Relaxed structures: I4/mmm WSi2(001) on P42/mnm RuO2(110)

2 cells of WSi2(001) on 1 of RuO2(110), with [100] along [001]; the film is strained by −1.4% and −2.9% in the plane and +0.9% along its normal. The learned potential PET-MAD placed the film on the substrate, for up to three pairs of terminations. DFT then relaxed up to 6 Å on each side of the interface, with the rest of the substrate held and the rest of the film rigid, and the same atoms of each slab alone.

The strained slab of I4/mmm WSi2(001) alone (12 Si and 6 W atoms), relaxed in r2SCAN+rVV10:
18
Lattice="3.1103 0 0 0 6.3195 0 0 0 24" pbc="T T F"
Si 3.104 0.008 6.779
Si 3.104 3.168 6.779
W 1.549 1.588 8.09
W 1.549 4.748 8.09
Si 3.104 0.008 9.362
Si 3.104 3.168 9.362
Si 1.55 1.588 10.67
Si 1.55 4.747 10.67
W 3.105 0.008 12
W 3.105 3.168 12
Si 1.551 1.586 13.308
Si 1.551 4.746 13.308
Si 3.108 0.005 14.627
Si 3.108 3.164 14.627
W 1.552 1.585 15.874
W 1.552 4.745 15.874
Si 0 0.005 17.21
Si 0 3.165 17.21
